Relaxed structures: Fm-3m La(111) on Pmn21 Ag3AsS4(010)

4 cells of La(111) on 1 of Ag3AsS4(010), with [1-21] along [001]; the film is strained by +4.0% and +1.9% in the plane and −2.5% along its normal. The learned potential PET-MAD placed the film on the substrate, for up to three pairs of terminations. DFT then relaxed up to 6 Å on each side of the interface, with the rest of the substrate held and the rest of the film rigid, and the same atoms of each slab alone.

The interface (Ag24As8La16S32), relaxed in r2SCAN+rVV10:
80
Lattice="6.5578 0 0 0 7.7247 0 0 0 50.4" pbc="T T F"
S 6.11 2.111 6.978
S 6.107 5.625 6.988
Ag 3.902 1.764 7.941
Ag 3.897 5.954 7.948
S 2.41 3.859 8.044
As 0.218 3.866 8.106
Ag 6.388 0.009 8.397
S 2.48 0.001 8.916
S 5.896 3.863 10.144
Ag 3.288 3.86 10.452
S 5.658 7.723 10.846
As 3.469 0 10.88
Ag 0.336 2.116 11.643
Ag 0.336 5.609 11.643
S 2.789 1.781 11.949
S 2.789 5.944 11.949
S 6.068 2.081 14.076
S 6.068 5.644 14.076
Ag 3.615 1.747 14.382
Ag 3.615 5.978 14.382
As 0.188 3.862 15.179
S 2.372 3.862 15.184
Ag 6.533 0 15.439
S 2.553 0 15.821
S 5.832 3.862 17.171
Ag 3.254 3.862 17.553
As 3.467 0 17.813
S 5.651 0 17.808
Ag 0.336 2.116 18.61
Ag 0.336 5.609 18.61
S 2.789 1.781 18.916
S 2.789 5.944 18.916
S 6.068 2.081 21.043
S 6.068 5.644 21.043
Ag 3.615 1.747 21.349
Ag 3.615 5.978 21.349
As 0.188 3.862 22.145
S 2.372 3.862 22.151
Ag 6.533 0 22.405
S 2.553 0 22.788
S 5.832 3.862 24.137
Ag 3.254 3.862 24.52
As 3.467 0 24.78
S 5.651 0 24.774
Ag 0.336 2.116 25.576
Ag 0.336 5.609 25.576
S 2.789 1.781 25.882
S 2.789 5.944 25.882
S 6.068 2.081 28.009
S 6.068 5.644 28.009
Ag 3.57 1.964 28.272
Ag 3.541 6.028 28.301
Ag 0.347 0.079 29.118
S 2.325 3.962 29.213
As 0.073 3.87 29.275
S 3.21 0.065 30.111
Ag 3.092 2.537 31.195
As 1.475 6.789 31.248
Ag 5.405 7.392 31.348
Ag 5.789 3.545 31.689
S 4.591 5.54 32.943
S 1.538 3.415 33.041
S 5.054 1.546 33.178
S 1.844 0.219 33.261
La 0.56 5.681 34.108
La 3.803 3.509 34.633
La 3.913 7.428 35.077
La 0.557 1.777 35.2
La 6.183 7.338 37.732
La 2.902 1.648 37.806
La 6.143 3.716 37.76
La 2.798 5.378 37.808
La 0.525 1.6 40.727
La 3.804 3.532 40.727
La 0.525 5.463 40.727
La 3.804 7.394 40.727
La 4.894 1.588 43.428
La 1.615 3.519 43.428
La 4.894 5.45 43.428
La 1.615 7.382 43.428

The strained slab of Fm-3m La(111) alone (La16), relaxed in r2SCAN+rVV10:
16
Lattice="6.5578 0 0 0 7.7247 0 0 0 21.6" pbc="T T F"
La 1.325 0.74 6.303
La 4.607 2.662 6.308
La 1.336 4.597 6.307
La 4.613 6.538 6.313
La 5.454 0.736 9.102
La 2.173 2.668 9.097
La 5.449 4.599 9.099
La 2.172 6.53 9.098
La 1.266 0.742 12.305
La 4.545 2.673 12.305
La 1.266 4.604 12.305
La 4.545 6.535 12.305
La 5.634 0.729 15.006
La 2.356 2.66 15.006
La 5.634 4.591 15.006
La 2.356 6.523 15.006
